Relaxed structures from a DFT study of randomly placed Cl atoms on C sites in TaC (Fm-3m); 2.9 per 100 lattice sites, or 6% of the C sites

They can include metastable forms, forms that only their symmetry keeps from distorting, and reference structures, such as a clean host or a free molecule. Many lattices were held, and may come from another functional. Learned potentials proposed many of the starting structures, and made any amorphous part.

A periodic cell (98 C, 6 Cl and 104 Ta atoms), relaxed in PBEsol with the lattice free:
208
Lattice="6.7174 -8.9682 6.7374 -11.2296 -6.7503 0.0019 4.4754 -6.7197 -11.2177" pbc="T T T"
Ta -2.284 -11.182 -9.263
C -4.516 -15.72 -8.961
Ta -0.046 -13.387 -8.964
C -4.487 -11.219 -8.993
C -0.031 -11.203 -8.965
Ta 2.242 -11.207 -8.991
C -2.264 -8.973 -8.972
C 2.246 -8.98 -8.982
Ta 4.493 -8.977 -8.983
Ta 2.247 -6.775 -8.986
C 4.486 -6.753 -8.982
Ta -4.496 -13.466 -8.926
C -2.265 -13.438 -8.941
Ta -0.008 -8.996 -8.934
Ta 0.017 -15.743 -7.024
Ta 0.276 -11.197 -6.754
Ta 2.249 -8.95 -6.775
C -0.008 -17.953 -6.704
Ta -2.283 -17.911 -6.707
C -2.239 -15.801 -6.692
Ta -4.532 -15.746 -6.747
C 2.224 -15.714 -6.735
Ta -2.232 -13.77 -6.699
C -4.49 -13.473 -6.734
C -0.025 -13.46 -6.734
Ta 2.244 -13.5 -6.725
C 4.48 -13.448 -6.744
Ta 6.686 -13.446 -6.706
Ta -4.752 -11.25 -6.75
C -6.837 -11.245 -6.728
Cl -2.237 -11.237 -6.742
C 2.316 -11.212 -6.746
Ta 4.445 -11.202 -6.738
C 6.697 -11.218 -6.724
C 0 -8.974 -6.732
C 4.478 -8.972 -6.746
Ta -2.205 -8.719 -6.704
Ta 0.027 -6.716 -6.71
C 2.235 -6.718 -6.744
Ta 4.44 -6.736 -6.703
C -4.477 -9.105 -6.631
C 2.203 -13.365 -4.589
C 4.446 -6.705 -4.571
Ta 2.189 -20.464 -4.498
C -0.034 -20.318 -4.488
Ta -0.338 -18.261 -4.482
C -2.387 -17.968 -4.47
Cl 2.131 -17.877 -4.465
Ta 4.716 -17.91 -4.489
C 6.777 -17.923 -4.469
Cl 0.036 -15.796 -4.477
C -4.59 -15.724 -4.474
C 4.584 -15.679 -4.497
Ta 6.708 -15.668 -4.487
C 8.958 -15.728 -4.483
Ta 2.531 -15.448 -4.51
Ta -4.478 -13.451 -4.523
C -2.251 -13.471 -4.501
C 6.708 -13.456 -4.477
Ta 8.929 -13.5 -4.492
Ta 4.505 -13.434 -4.509
Ta -0.068 -13.18 -4.534
Ta -6.49 -11.217 -4.47
C -4.419 -11.223 -4.471
Ta 2.247 -11.17 -4.487
C 4.471 -11.209 -4.481
Ta 6.714 -11.247 -4.472
C -0.054 -11.15 -4.496
C -6.76 -8.993 -4.469
Ta -4.469 -8.978 -4.49
C -2.254 -8.967 -4.466
Ta -0.054 -9.016 -4.5
C 2.227 -9.031 -4.486
Ta 4.511 -9.002 -4.497
Ta 2.192 -7 -4.524
C -4.5 -6.73 -4.462
Ta -2.284 -6.711 -4.466
C -0.007 -6.712 -4.483
Ta -0.268 -4.473 -4.481
Cl 2.229 -4.464 -4.455
Ta -2.549 -15.726 -4.44
Ta -2.309 -11.197 -4.198
Ta 2.206 -13.485 -2.534
Ta 4.445 -6.696 -2.537
Ta -0.004 -20.225 -2.265
C -0.015 -17.944 -2.272
Ta -2.253 -13.521 -2.279
C 8.948 -13.466 -2.31
Ta 6.694 -13.444 -2.256
C -8.992 -9.009 -2.254
Ta -6.774 -8.997 -2.286
Ta -0.013 -6.69 -2.27
C 2.233 -6.708 -2.253
C 0.011 -4.487 -2.252
Ta 0.028 -2.293 -2.258
Ta -2.279 -17.899 -2.241
Ta -4.575 -15.71 -2.192
C -2.255 -15.716 -2.246
C 2.225 -15.712 -2.244
Ta 4.456 -15.688 -2.244
C 6.724 -15.7 -2.237
C -4.541 -13.474 -2.228
C 0.001 -13.485 -2.248
C 4.457 -13.451 -2.241
C -6.774 -11.237 -2.225
Ta -4.545 -11.234 -2.182
C -2.264 -11.217 -2.16
Ta 0.036 -11.222 -2.183
C 2.23 -11.229 -2.218
Ta 4.44 -11.239 -2.233
C 6.693 -11.203 -2.229
C -4.506 -8.972 -2.229
C -0.022 -8.964 -2.242
Ta -2.259 -8.942 -2.228
Ta 2.245 -8.938 -2.217
C 4.455 -8.948 -2.222
Ta -4.525 -6.752 -2.219
C -6.746 -6.736 -2.239
C -2.268 -6.726 -2.241
Ta -2.229 -4.482 -2.218
Ta 2.231 -17.968 -1.95
Ta 0.037 -15.698 -1.945
Ta 2.256 -4.513 -1.941
Ta 8.968 -13.457 -0.268
C -6.76 -4.48 -0.08
C -2.273 -17.962 0.023
Ta 2.246 -15.955 0.047
C -4.534 -15.7 0.011
Ta -2.287 -15.717 -0.007
C 4.474 -15.606 0.008
Ta -4.269 -13.465 -0.003
C -2.279 -13.455 -0.002
Cl 2.21 -13.466 -0.014
C 6.812 -13.454 0.006
Ta -0.287 -13.423 0.018
Ta 4.719 -13.449 -0.003
C 4.471 -11.302 0.002
C -4.533 -11.227 0.003
Ta -2.279 -11.178 0.005
C -0.003 -11.215 0.005
Ta 6.756 -11.225 0.029
Ta -6.734 -10.94 0.024
Ta 2.221 -10.948 0.011
Ta 4.483 -9.226 0.016
Ta -4.477 -8.955 0.038
C -2.26 -8.956 -0.014
Ta -0.038 -8.977 0.004
Ta -9.014 -8.95 0.023
C -6.743 -8.904 0.002
C 2.226 -8.876 0.014
C -8.992 -6.814 0.005
Ta -6.728 -6.783 -0.005
Ta 1.943 -6.759 0.024
C -4.495 -6.735 0.011
Ta -2.238 -6.727 -0.008
C -0.11 -6.739 -0.001
Cl 4.454 -6.716 -0.006
Ta -4.468 -4.507 -0.029
C -2.251 -4.494 0.006
Ta -0.039 -4.481 0.019
Ta -2.26 -2.258 0.009
C -0.006 -2.259 0.003
Ta -0.074 -17.996 0.066
C -0.002 -15.682 0.096
C 2.251 -4.5 0.096
Ta -4.565 -15.68 2.24
Ta 0.011 -15.662 2.234
C -4.55 -13.477 2.239
C -0.002 -13.448 2.25
C -6.759 -11.257 2.245
Ta -4.57 -11.296 2.198
C -2.267 -11.212 2.176
Ta 0.043 -11.235 2.206
C 2.226 -11.216 2.234
Ta -6.769 -8.986 2.249
C -4.496 -8.98 2.167
C -0.007 -8.97 2.245
C 4.465 -8.959 2.249
Ta -2.231 -8.929 2.207
C -2.259 -6.719 2.234
Ta 2.259 -4.521 2.229
Ta -2.279 -17.665 2.258
C -2.276 -15.63 2.254
Ta -2.281 -13.511 2.272
C 4.367 -13.451 2.266
Ta 4.431 -11.219 2.251
C 6.727 -11.213 2.257
Ta 2.247 -8.924 2.256
Ta -0.019 -6.712 2.257
C 2.24 -6.727 2.259
C 0.001 -4.487 2.252
Ta 2.241 -13.464 2.532
Ta 4.464 -6.737 2.531
Ta -2.259 -11.191 4.203
C -4.513 -15.744 4.483
Ta -2.271 -15.711 4.493
Ta -4.473 -13.475 4.506
C -2.273 -13.441 4.504
Ta -0.077 -13.422 4.542
C -0.033 -11.206 4.486
Ta 2.238 -11.204 4.484
C 4.482 -11.227 4.501
Ta 0.002 -9.003 4.469
C 2.245 -8.977 4.482
Ta 4.49 -9.031 4.501
C 2.218 -13.463 4.574
C 4.472 -6.755 4.561
Ta 6.696 -8.988 6.715

A periodic cell (98 C, 6 Cl and 104 Ta atoms), relaxed in PBEsol with the lattice free:
208
Lattice="-11.211 0.0045 -6.7322 -4.4812 8.9572 8.9649 4.4845 8.9765 -8.9824" pbc="T T T"
C -6.834 8.991 -13.479
Ta -4.748 8.987 -13.435
C -6.721 11.224 -11.323
Ta -8.981 6.696 -11.179
C -6.748 6.715 -11.197
Ta -4.504 6.724 -11.218
Ta -6.774 8.972 -11.247
C -4.469 8.974 -11.216
C -0.027 8.977 -11.238
Ta -4.433 11.208 -11.24
Ta -8.996 11.206 -10.979
Ta -2.244 8.971 -10.928
Ta -6.692 11.199 -9.245
C -6.739 13.495 -9.12
Ta -9.255 4.479 -8.976
Cl -6.713 4.505 -8.984
C -8.967 6.721 -8.975
C -4.509 6.723 -8.96
Ta -6.735 7.005 -8.981
C 2.237 8.987 -8.976
C -6.733 9.067 -8.986
C -4.487 11.229 -8.966
Ta -2.225 11.254 -8.982
Ta -8.977 13.181 -8.997
Ta -2.232 6.731 -8.941
Ta -8.996 9.003 -8.945
Ta -4.5 9.014 -8.93
C -2.242 8.974 -8.887
Ta 0.036 9.003 -8.938
C -8.958 11.131 -8.85
Ta -6.735 13.786 -7.076
C -8.968 4.492 -6.753
Ta -8.955 6.698 -6.757
C -8.935 13.479 -6.753
C -6.735 15.813 -6.781
Ta -8.916 2.268 -6.747
C -6.711 2.253 -6.739
C -4.479 4.486 -6.738
Ta -2.231 4.482 -6.718
C -6.723 6.648 -6.738
Ta -4.495 6.704 -6.73
C -2.255 6.728 -6.716
Ta -0.032 6.708 -6.712
C 2.222 6.658 -6.732
Ta -6.742 8.739 -6.733
Ta 2.24 8.7 -6.746
Ta -2.243 8.947 -6.743
C -8.975 8.973 -6.72
C -4.511 8.988 -6.711
C 0.012 8.97 -6.723
Ta -9.263 11.211 -6.703
Ta -4.232 11.24 -6.715
C -2.239 11.225 -6.719
Ta -0.245 11.21 -6.731
Cl 2.261 11.241 -6.733
Cl -6.74 11.251 -6.673
C -4.521 13.458 -6.742
Ta -2.231 13.497 -6.749
Ta -6.713 4.503 -6.468
Ta -8.952 15.723 -6.442
Cl -6.768 13.214 -4.712
C -11.308 13.451 -4.603
C -8.858 2.229 -4.496
C -4.482 2.228 -4.493
Ta -10.945 2.271 -4.5
Ta -6.712 2.485 -4.473
C -11.211 4.485 -4.525
Ta -8.961 4.478 -4.492
Ta -4.462 4.473 -4.482
C -2.246 4.502 -4.507
Ta -0.019 4.487 -4.5
C 2.233 4.49 -4.487
Ta -11.209 6.739 -4.516
C -8.979 6.719 -4.51
Ta -6.715 6.73 -4.472
C -4.468 6.716 -4.478
Ta -2.237 6.743 -4.497
C -0.014 6.731 -4.491
C -6.731 8.852 -4.478
C -11.204 8.969 -4.513
Ta -8.955 8.979 -4.51
Ta -4.499 8.966 -4.5
C -2.247 8.959 -4.485
Ta 0.023 8.975 -4.505
C 2.227 8.971 -4.504
Ta -11.247 11.184 -4.484
C -8.942 11.209 -4.49
C -4.512 11.222 -4.484
Ta -2.245 11.181 -4.451
C 0.003 11.209 -4.51
Ta -9.212 13.438 -4.463
Ta -4.268 13.497 -4.492
C -2.177 13.452 -4.5
Ta 0.032 13.46 -4.506
Ta -11.226 15.693 -4.508
C -4.462 15.718 -4.503
C -6.713 4.568 -4.389
Ta -6.663 15.516 -4.408
C -8.946 15.699 -4.398
Ta -6.703 10.888 -4.152
Ta -11.226 13.441 -2.521
Ta -4.518 2.218 -2.277
Ta 0.001 2.231 -2.277
C -2.251 2.255 -2.325
Ta -11.249 4.502 -2.294
C -8.959 4.489 -2.26
Ta -2.228 4.514 -2.272
C -0.087 4.489 -2.258
C -11.189 6.734 -2.293
Ta -8.925 6.717 -2.3
C -2.252 6.737 -2.255
Ta -0.023 6.754 -2.272
Ta -11.22 8.968 -2.268
C -8.954 8.957 -2.256
Ta -2.253 8.969 -2.251
C -0.015 8.966 -2.256
Ta -13.436 11.25 -2.272
C -11.213 11.219 -2.25
Ta -0.027 11.193 -2.271
C -4.482 13.446 -2.26
Ta -2.254 13.421 -2.259
C 0.012 13.471 -2.258
Ta -4.451 15.715 -2.252
C -2.322 15.689 -2.26
Ta -0.278 15.703 -2.266
C -6.714 2.224 -2.237
Ta -6.706 4.473 -2.245
C -4.471 4.487 -2.237
C -6.706 6.709 -2.236
Ta -4.483 6.727 -2.248
Ta -6.705 8.926 -2.177
C -4.469 8.951 -2.235
Ta -8.996 11.232 -2.238
Ta -4.477 11.201 -2.228
C -2.247 11.2 -2.248
C -8.972 13.445 -2.227
C -6.72 15.717 -2.208
C -6.728 11.199 -2.134
Ta -6.698 13.486 -2.092
Ta -2.251 2.237 -0.287
Ta -10.895 6.763 -0.119
C -11.21 8.878 -0.126
C -4.464 2.242 0.009
C -0.018 2.247 0.002
Ta -8.944 4.45 -0.013
C -6.707 4.49 -0.002
Ta -4.45 4.458 0.005
C -2.249 4.47 -0.007
Ta -0.045 4.479 0.003
Cl -13.467 6.725 -0.025
C -8.857 6.734 -0.03
Ta -6.724 6.704 0.008
C -4.48 6.726 -0.018
Ta -2.247 6.729 -0.007
C 0.007 6.728 -0.029
Ta -0.02 8.938 -0.02
Ta -8.928 8.994 -0.009
C -6.706 8.958 0.015
Ta -4.467 8.972 -0.009
C -2.249 8.973 -0.02
Ta -13.466 9.235 -0.033
Ta -11.208 10.98 -0.037
C -8.978 11.227 0.002
Ta -6.704 11.188 -0.017
C -4.47 11.198 0.003
Ta -2.225 11.223 -0.019
C -0.095 11.205 -0.017
C -13.448 11.312 -0.025
Ta -8.694 13.446 0.004
C -6.633 13.445 0.039
Ta -4.504 13.439 -0.019
C -2.258 13.45 -0.023
Ta -0.001 13.492 -0.022
C -4.481 15.695 -0.003
Ta -2.26 15.681 -0.02
C 0.017 15.702 -0.041
Ta -11.225 8.954 1.949
C -2.234 6.832 2.124
C -4.461 4.468 2.231
Ta -2.244 4.757 2.22
C -6.701 6.731 2.237
Ta -4.462 6.733 2.22
C -13.45 8.959 2.231
C -8.959 8.974 2.249
Ta -6.695 8.965 2.211
C -4.475 8.979 2.231
Ta -2.244 8.959 2.216
Ta -8.992 11.208 2.243
C -6.717 11.202 2.245
Ta -4.481 11.218 2.23
C -2.261 11.203 2.221
C -4.486 13.444 2.234
Ta -2.258 13.468 2.22
Ta -8.957 6.745 2.256
Ta -2.224 6.728 4.207
C -2.245 4.478 4.456
Ta -6.722 6.708 4.452
C -4.461 6.724 4.493
Cl -11.221 8.947 4.463
Ta -8.694 8.96 4.461
C -6.639 8.961 4.469
Ta -4.48 8.958 4.476
C -2.244 8.968 4.467
Ta -6.714 11.225 4.51
C -4.471 11.207 4.455
C -4.472 8.95 6.716
Ta -6.732 8.971 6.732
Ta -4.493 8.957 8.949

A periodic cell (98 C, 6 Cl and 104 Ta atoms), relaxed in PBEsol with the lattice free:
208
Lattice="-0.0031 -8.9928 8.9894 -4.4891 8.9507 8.9489 -13.4692 -2.2406 -2.2352" pbc="T T T"
Ta -13.453 -4.449 0.007
C -8.991 -2.258 -0.011
C -13.453 -2.238 0.007
Ta -11.21 -2.247 0.005
Ta -6.777 -2.236 -0.008
C -6.761 -0.081 -0.018
Ta -13.44 -0.027 0.006
C -11.216 -0.01 -0.004
Ta -9.009 -0.018 0.004
Ta -4.512 -0.033 -0.014
C -2.236 0.009 0.063
Ta -4.499 -2.21 2.009
C -8.972 -4.494 2.236
C -11.216 -2.251 2.239
Ta -8.99 -2.262 2.206
C -6.73 -2.271 2.232
Ta -13.44 -2.232 2.238
C -8.999 -0.024 2.228
Ta -6.743 -0.018 2.249
C -4.487 -0.003 2.206
Ta -2.253 0.009 2.245
C -13.379 -4.502 2.272
Ta -11.239 -4.505 2.263
Ta -6.71 -4.502 2.271
C -2.261 -2.228 2.268
C -13.374 0.011 2.253
Ta -11.242 -0.006 2.25
C -6.714 2.131 2.261
C -15.711 2.217 2.262
C -11.225 2.233 2.252
C -2.251 2.237 2.262
Ta -4.487 -4.836 4.445
C -6.717 -4.487 4.42
Ta -4.536 -0.052 4.419
Cl -13.472 -6.736 4.513
Ta -10.948 -6.737 4.507
C -8.912 -6.748 4.502
C -11.235 -4.501 4.495
Ta -9.007 -4.494 4.48
C -2.211 -4.416 4.507
Ta -13.444 -4.202 4.502
Cl -4.481 -2.398 4.523
C -9.064 -2.265 4.474
C -13.464 -2.162 4.499
Ta -11.201 -2.236 4.483
Ta -7.004 -2.212 4.457
Ta -1.968 -2.239 4.504
Ta -13.471 -0.029 4.51
C -11.234 0.003 4.49
Ta -9.005 -0.037 4.461
C -6.774 -0.04 4.452
C -2.25 -0.002 4.483
Ta -7.018 2.144 4.534
Ta -15.737 2.203 4.461
C -13.474 2.242 4.498
Ta -11.224 2.24 4.493
C -9.073 2.207 4.488
Ta -1.96 2.205 4.502
Cl -4.438 2.311 4.505
C -15.701 4.467 4.496
Ta -13.482 4.483 4.488
C -11.248 4.457 4.483
Ta -9.016 4.481 4.484
C -6.714 4.313 4.615
Ta -6.714 -4.503 6.472
C -6.747 -2.248 6.627
C -13.453 -8.982 6.747
Ta -11.244 -8.957 6.721
C -6.74 -6.761 6.739
C -11.229 -6.744 6.736
C -2.218 -6.729 6.732
C -13.456 -4.489 6.728
Ta -11.252 -4.524 6.704
C -4.589 -4.479 6.707
Ta -2.526 -4.471 6.705
C -11.244 -2.255 6.729
Ta -9.013 -2.285 6.745
C -15.697 -2.247 6.739
Ta -13.479 -2.227 6.749
C -2.232 -2.249 6.723
Ta -15.667 0.012 6.733
C -13.466 0.001 6.74
Ta -11.247 -0.007 6.734
C -9.02 -0.013 6.709
Ta -6.732 0.016 6.672
C -4.488 -0.008 6.714
Ta -2.286 0.021 6.709
C -15.71 2.232 6.718
Ta -13.471 2.237 6.732
C -11.245 2.226 6.725
C -6.735 2.221 6.717
C -2.268 2.235 6.724
Ta -6.707 4.423 6.745
C -4.478 4.442 6.725
Ta -15.703 4.45 6.713
C -13.478 4.468 6.718
Ta -11.248 4.461 6.707
C -9.006 4.457 6.737
Ta -17.918 6.684 6.738
C -15.704 6.712 6.724
Ta -13.489 6.704 6.715
C -11.252 6.692 6.702
Ta -9.025 6.696 6.733
C -8.995 -8.997 6.75
Ta -4.507 -6.791 6.758
Ta -8.96 -6.719 6.784
C -8.976 -4.504 6.755
Ta -9.02 2.234 6.753
C -6.739 6.69 6.814
Ta -13.467 -6.735 7.034
Ta -4.511 -2.215 7.002
Ta -4.492 2.192 7.002
Ta -6.803 -1.948 8.706
C -6.743 0.12 8.83
C -4.511 -6.726 8.902
Ta -2.185 -6.706 8.943
Ta -2.186 -2.269 8.943
Ta -6.778 2.272 8.938
C -8.992 6.693 8.896
Ta -6.775 -7.019 8.952
Ta -11.194 -6.774 9.01
C -8.966 -6.744 8.987
C -15.62 -4.49 8.992
Ta -13.455 -4.488 9.008
C -11.298 -4.507 8.982
Ta -9.254 -4.493 8.98
Ta -4.218 -4.478 9
C -2.128 -4.491 8.981
C -8.981 -2.264 8.975
Ta -15.693 -2.214 8.964
C -13.466 -2.243 8.973
Ta -11.236 -2.244 8.958
C -15.69 -0.002 8.978
Ta -13.472 -0.001 8.977
C -11.247 -0.017 8.958
Ta -9.027 -0.024 8.965
Ta -4.431 -0.031 9.007
Ta -15.671 2.23 8.959
C -13.46 2.224 8.964
Ta -11.245 2.223 8.957
C -9.016 2.23 8.954
C -4.471 2.241 9.039
C -15.7 4.472 8.953
Ta -13.469 4.453 8.956
C -11.232 4.456 8.952
Ta -8.997 4.455 8.951
C -6.742 4.485 8.983
Ta -4.48 4.507 9.008
Ta -6.708 6.685 8.955
C -4.476 6.714 8.966
C -13.455 -6.76 9.079
Cl -6.721 -4.426 9.084
C -4.527 -2.267 9.082
Ta -4.48 -6.784 10.935
Ta -6.723 0.262 10.901
C -4.482 4.485 11.128
Ta -9.006 -6.763 11.195
Ta -13.447 -6.728 11.216
C -13.47 -4.508 11.247
C -8.928 -4.511 11.211
C -4.512 -4.52 11.248
C -15.623 -2.256 11.223
Ta -13.46 -2.264 11.222
C -11.317 -2.275 11.211
Ta -9.26 -2.295 11.209
Cl -6.742 -2.289 11.212
Ta -4.195 -2.234 11.201
C -8.939 -0.065 11.199
Ta -15.721 0.033 11.244
C -13.477 -0.022 11.203
Ta -11.239 -0.024 11.176
C -4.504 -0.016 11.232
C -15.701 2.233 11.22
Ta -13.459 2.225 11.183
C -11.226 2.203 11.185
Ta -8.996 2.186 11.168
Ta -4.46 2.215 11.181
C -6.734 2.302 11.204
C -8.986 4.471 11.196
Ta -6.782 4.471 11.206
Ta -2.25 -4.558 11.293
Ta -15.683 -4.529 11.269
Ta -11.24 -4.52 11.259
Ta -6.699 -4.836 11.56
Ta -4.438 4.453 13.16
C -4.539 -2.161 13.441
C -11.313 -0.064 13.436
Ta -9.258 -0.057 13.423
Cl -6.745 -0.13 13.357
Ta -4.204 -0.054 13.435
C -8.968 2.057 13.428
Ta -11.279 2.191 13.433
Ta -4.474 -4.21 13.472
Ta -15.708 -2.276 13.483
C -13.482 -2.279 13.47
Ta -11.247 -2.336 13.462
C -8.976 -2.291 13.452
Ta -13.448 -0.07 13.455
C -15.717 -0.01 13.46
C -4.473 2.226 13.468
Ta -6.651 2.437 13.501
Ta -6.794 -2.56 13.771
Ta -4.459 -2.222 15.723
Ta -11.24 -0.071 15.677
C -8.977 -0.063 15.67
C -4.521 -0.112 15.686
Ta -4.485 1.92 15.685
Ta -6.764 -0.038 15.944
